Relaxed surfaces of KBa2SrRu2O9 (P63/mmc)

Miller indices refer to the conventional cell with roughly a = 5.9 Å, c = 15.4 Å. A slab's termination, or an adsorbate's site, needn't be the most stable one. Unless it was free, the lattice is the bulk crystal's, which may come from another functional.

A (10-14) slab (16 Ba, 8 K, 72 O, 16 Ru and 8 Sr atoms), relaxed in r2SCAN with the first 56 atoms held:
120
Lattice="5.9629 0 0 0 25.6714 0 0 0 30.2589" pbc="T T F"
O 1.62 22.009 12.271
O 4.343 22.009 12.271
Ru 0 2.067 12.662
O 0 8.421 12.827
O 1.362 3.268 12.966
O 4.601 3.268 12.966
Ba 2.981 8.742 13.01
Ba 0 15.27 13.16
O 2.981 11.478 13.475
O 2.981 15.351 13.521
Ru 2.981 21.945 13.508
Sr 2.981 4.895 13.596
K 0 11.313 13.596
Sr 2.981 17.731 13.596
K 0 24.149 13.596
Ru 2.981 13.517 13.684
O 2.981 20.111 13.672
O 2.981 23.984 13.718
Ba 0 20.192 14.032
Ba 2.981 1.049 14.182
O 1.362 6.523 14.227
O 4.601 6.523 14.227
O 0 1.37 14.366
Ru 0 7.724 14.53
O 1.62 13.453 14.921
O 4.343 13.453 14.921
O 1.668 22.154 15.069
O 4.295 22.154 15.069
O 1.313 9.153 15.19
O 4.65 9.153 15.19
O 1.362 17.854 15.338
O 4.601 17.854 15.338
Ru 2.981 23.583 15.729
O 2.981 4.266 15.893
O 1.62 24.784 16.032
O 4.343 24.784 16.032
Ba 0 4.586 16.077
Ba 2.981 11.115 16.226
O 0 7.323 16.541
O 0 11.196 16.587
Ru 0 17.789 16.575
Sr 0 0.74 16.663
K 2.981 7.158 16.663
Sr 0 13.576 16.663
O 0 15.956 16.738
K 2.981 19.994 16.663
Ru 0 9.362 16.751
O 0 19.829 16.784
Ba 2.981 16.037 17.099
Ba 0 22.565 17.249
O 1.62 2.368 17.293
O 4.343 2.368 17.293
O 2.981 22.886 17.432
Ru 2.981 3.569 17.597
O 1.362 9.298 17.988
O 4.601 9.298 17.988
Ba 0.007 3.393 8.459
O 2.118 7.441 8.947
O 1.31 0.722 9.238
O 4.039 4.881 9.295
O 4.44 0.448 9.354
O 1.452 4.924 9.575
O 3.017 12.712 9.751
Ru 2.908 6.188 9.861
O 0.099 19.34 9.934
Ba 0.043 12.654 10.204
O 0.389 16.268 10.215
Ru 5.912 0.431 10.339
O 4.423 7.227 10.342
O 0.083 24.2 10.417
Sr 0.055 8.929 10.473
K 2.952 15.224 10.595
Sr 0.005 21.854 10.641
K 2.927 2.546 10.676
O 5.836 2.486 10.669
Ru 5.77 17.842 10.799
O 1.618 10.684 11.064
O 4.466 10.715 11.067
Ba 2.93 24.469 11.099
O 4.086 17.586 11.274
Ru 3.025 11.898 11.406
O 2.432 6.245 11.613
Ba 5.891 5.397 11.69
O 1.287 0.63 11.958
O 4.698 0.562 12.019
O 1.642 13.358 12.084
O 4.355 13.378 12.087
O 0.6 17.906 12.421
O 3.576 13.401 17.837
O 1.717 5.073 18.241
O 1.374 17.929 18.172
O 4.624 17.949 18.175
O 4.269 5.005 18.301
Ba 2.909 0.237 18.569
O 5.414 25.061 18.646
Ru 0.044 19.409 18.853
O 1.1 13.717 18.987
Ba 5.911 6.838 19.159
O 1.486 20.591 19.193
O 4.6 20.623 19.195
Ru 2.785 13.464 19.459
O 2.855 3.149 19.59
K 5.908 3.089 19.583
Sr 2.987 9.452 19.618
K 5.935 16.085 19.663
O 3.065 7.106 19.842
Sr 3.037 22.377 19.786
Ru 2.931 5.203 19.921
O 1.441 24.078 19.916
O 3.367 15.039 20.041
Ba 3.025 18.653 20.056
O 3.079 11.966 20.325
Ru 5.889 25.117 20.397
O 0.035 18.595 20.509
O 4.432 0.709 20.684
O 1.459 5.186 20.905
O 1.057 0.753 20.963
O 4.291 4.911 21.023
O 5.1 23.864 21.313
Ba 2.987 2.241 21.8

A (10-12) slab (12 Ba, 6 K, 54 O, 12 Ru and 6 Sr atoms), relaxed in r2SCAN with the first 42 atoms held:
90
Lattice="5.9629 0 0 0 18.4122 0 0 0 28.6253" pbc="T T F"
O 1.313 5.176 12.175
O 4.65 5.176 12.175
O 1.362 7.977 12.207
O 4.601 7.977 12.207
Ru 0 12.7 12.198
Sr 0 0.516 12.26
Ru 0 6.744 12.321
Sr 2.981 9.722 12.26
O 1.362 11.467 12.313
O 4.601 11.467 12.313
O 1.313 14.268 12.345
O 4.65 14.268 12.345
Ba 2.981 16.462 12.668
O 0 16.659 12.981
Ru 0 14.985 13.746
O 1.62 1.212 13.861
O 4.343 1.212 13.861
Ba 2.981 6.291 14.093
O 0 6.654 14.16
O 0 12.992 14.228
K 0 3.671 14.397
K 2.981 12.877 14.397
O 2.981 3.556 14.567
O 2.981 9.893 14.635
Ba 0 10.257 14.701
O 1.362 15.336 14.934
O 4.601 15.336 14.934
Ru 2.981 1.563 15.049
O 2.981 18.301 15.814
Ba 0 0.085 16.126
O 1.668 2.28 16.45
O 4.295 2.28 16.45
O 1.62 5.081 16.482
O 4.343 5.081 16.482
Sr 0 6.825 16.535
Ru 2.981 9.804 16.474
Sr 2.981 16.032 16.535
Ru 2.981 3.847 16.596
O 1.62 8.57 16.588
O 4.343 8.57 16.588
O 1.668 11.371 16.62
O 4.295 11.371 16.62
O 3.251 8.836 6.941
Sr 5.931 12.931 7.942
O 1.226 10.723 8.014
Sr 2.977 3.56 8.055
Ru 2.855 10 8.125
O 1.579 17.297 8.135
O 4.341 17.298 8.111
O 1.683 14.531 8.209
O 4.277 14.562 8.231
Ru 2.967 15.86 8.312
O 2.978 1.301 8.426
O 4.117 11.218 8.462
Ba 5.954 0.977 8.733
Ru 2.972 18.055 9.338
O 1.383 4.06 9.527
O 4.566 4.055 9.531
O 2.748 9.281 9.789
K 5.96 15.851 10.096
O 2.962 16.056 10.171
O 5.952 6.455 10.339
O 0.043 12.665 10.294
K 2.968 6.475 10.358
Ba 5.954 9.695 10.373
Ba 2.994 13.229 10.511
O 1.649 0.187 10.575
O 4.318 0.157 10.568
Ru 5.958 4.489 10.735
O 5.956 2.796 11.481
Ba 2.978 2.889 11.844
Ba 5.913 13.598 16.904
O 2.768 13.803 17.356
Ru 2.883 12.064 18.118
O 4.826 15.844 18.211
O 1.322 16.652 18.213
Ba 0.015 3.705 18.288
O 3.004 3.823 18.466
Ba 2.784 6.639 18.532
O 2.931 10.12 18.461
K 2.908 0.85 18.617
K 5.894 10.176 18.575
O 5.799 0.316 18.797
O 0.445 6.107 18.823
O 4.317 12.509 19.058
O 1.498 12.419 19.174
Ru 5.708 17.006 19.326
Ba 2.728 15.071 19.835
O 4.091 17.284 20.151
O 0.564 16.331 20.709

A (10-11) slab (12 Ba, 6 K, 54 O, 12 Ru and 6 Sr atoms, net moment 2 μB), relaxed in r2SCAN with the first 35 atoms held:
90
Lattice="5.9629 0 0 2.9815 16.0937 0 0 0 30.9403" pbc="T T F"
O 5.963 15.233 12.823
Ba 2.981 15.601 12.791
Sr 2.981 5.561 13.025
O 2.981 11.984 13.226
Ba 5.963 11.616 13.258
Ba 5.963 3.293 14.074
K 2.981 9.171 14.247
O 1.668 1.091 14.344
O 4.295 1.091 14.344
O 2.981 3.565 14.323
O 1.362 6.657 14.383
O 4.601 6.657 14.383
O 5.963 9.105 14.441
Ru 5.963 15.635 14.62
O 4.601 14.476 15.057
O 7.325 14.476 15.057
Ru 5.963 7.312 15.435
Ru 2.981 2.154 15.505
Sr 2.981 12.78 15.47
O 4.601 11.084 15.883
O 7.325 11.084 15.883
Ru 5.963 9.925 16.32
O 2.981 0.361 16.499
O 1.62 2.808 16.557
O 4.343 2.808 16.557
O 5.963 5.9 16.617
O 4.65 8.375 16.596
O 7.276 8.375 16.596
K 5.963 0.295 16.693
Ba 2.981 6.173 16.867
O 2.981 13.576 17.714
Ba 5.963 13.944 17.682
Sr 5.963 3.904 17.916
Ba 2.981 9.959 18.149
O 5.963 10.327 18.117
O 5.963 1.061 7.947
Ba 2.981 1.43 8.311
O 5.963 5.353 9.245
O 1.344 2.913 9.479
O 4.619 2.913 9.479
K 5.963 10.606 9.545
Ba 2.981 5.649 9.553
O 1.568 8.319 9.59
O 4.395 8.319 9.59
O 2.981 10.739 9.635
Ru 5.963 1.344 9.723
O 1.407 0.184 10.162
O 4.556 0.184 10.162
Ru 5.963 4.048 10.471
Ru 2.981 8.959 10.458
Sr 5.963 14.467 10.595
O 4.406 12.709 11.063
O 7.52 12.709 11.063
Ru 2.981 11.596 11.42
O 5.963 2.218 11.549
O 1.341 4.763 11.545
O 4.621 4.763 11.545
O 2.981 7.453 11.615
O 4.254 9.998 11.712
O 7.672 9.998 11.712
K 2.981 2.045 11.865
Ba 5.963 7.699 11.958
Ba 2.981 1.735 18.935
K 5.963 7.473 19.033
O 1.646 4.878 19.323
O 4.317 4.878 19.323
O 2.981 7.342 19.27
O 4.291 15.589 19.264
O 7.635 15.589 19.264
O 5.963 2.016 19.371
Ru 2.981 13.961 19.536
O 4.412 12.852 19.881
O 7.514 12.852 19.881
Sr 5.963 11.04 20.34
Ru 2.981 5.66 20.406
Ru 5.963 0.492 20.47
O 4.373 9.243 20.812
O 7.553 9.243 20.812
Ru 2.981 8.005 21.232
Ba 5.963 4.229 21.251
O 2.981 14.811 21.322
K 5.963 14.825 21.273
O 1.539 6.525 21.519
O 4.423 6.525 21.519
O 1.383 1.203 21.551
O 4.58 1.203 21.551
O 2.981 4.123 21.597
Ba 5.963 8.162 22.636
Sr 2.981 2.194 22.745
O 2.981 8.377 23.007

A (10-13) slab (12 Ba, 6 K, 54 O, 12 Ru and 6 Sr atoms, net moment 1.3 μB), relaxed in r2SCAN with the first 34 atoms held:
90
Lattice="5.9629 0 0 2.9815 21.7336 0 0 0 26.5808" pbc="T T F"
O 2.981 4.031 11.261
Ba 2.981 20.9 11.437
Sr 2.981 1.664 11.522
Ba 5.963 4.162 11.606
O 5.963 21.031 11.783
O 2.981 14.072 12.073
Ba 5.963 14.415 12.21
Ru 5.963 19.239 12.203
O 5.963 17.19 12.284
O 1.668 6.25 12.355
O 4.295 6.25 12.355
K 2.981 17.044 12.427
Ru 2.981 7.758 12.807
O 1.62 8.99 12.938
O 4.343 8.99 12.938
O 1.362 2.031 13.228
O 4.601 2.031 13.228
Sr 5.963 10.69 13.333
O 4.601 19.349 13.437
O 7.325 19.349 13.437
O 4.343 12.391 13.728
O 7.583 12.391 13.728
Ru 2.981 13.622 13.858
K 2.981 4.337 14.238
O 4.295 15.131 14.31
O 7.631 15.131 14.31
O 5.963 4.191 14.382
Ru 5.963 2.142 14.462
Ba 5.963 6.965 14.455
O 2.981 7.309 14.592
O 5.963 0.35 14.883
Ba 5.963 17.219 15.059
Sr 2.981 19.717 15.144
Ba 2.981 0.481 15.228
O 5.963 2.536 7.552
O 2.981 21.144 7.909
Sr 5.963 4.887 8.13
Ba 2.981 8.356 8.444
O 5.963 17.958 8.417
Ru 5.963 1.057 8.544
Ba 2.981 17.986 8.84
K 5.963 20.601 8.968
O 4.686 9.959 9.15
O 7.24 9.959 9.15
O 4.582 12.559 9.182
O 7.344 12.559 9.182
Ru 5.963 11.39 9.349
O 1.582 5.733 9.497
O 4.381 5.733 9.497
Sr 2.981 14.327 9.654
O 1.325 1.091 9.757
O 4.638 1.091 9.757
O 4.544 16.131 9.98
O 7.381 16.131 9.98
Ru 5.963 17.354 10.155
O 4.605 18.886 10.644
O 7.321 18.886 10.644
Ru 2.981 5.833 10.834
O 2.981 7.876 10.771
K 5.963 8.011 10.799
Ba 2.981 10.927 11.138
O 5.963 11.512 11.169
O 2.981 17.343 15.467
O 5.963 10.499 15.608
Ba 2.981 10.626 15.71
O 2.981 13.448 15.896
K 5.963 13.37 15.902
Ru 2.981 15.54 15.895
O 1.344 2.538 15.984
O 4.619 2.538 15.984
Ru 5.963 4.07 16.484
O 1.407 5.296 16.638
O 4.556 5.296 16.638
Sr 2.981 7.126 16.999
O 4.397 15.538 16.962
O 7.529 15.538 16.962
O 4.619 20.302 16.963
O 7.307 20.302 16.963
O 1.344 8.908 17.277
O 4.619 8.908 17.277
Ru 5.963 10.168 17.389
K 5.963 0.805 17.69
Ba 2.981 3.378 17.821
O 4.657 11.476 17.812
O 7.269 11.476 17.812
Ru 5.963 20.571 18.125
O 2.981 0.643 18.207
O 5.963 3.472 18.211
Ba 2.981 13.244 18.359
O 5.963 19.711 19.585
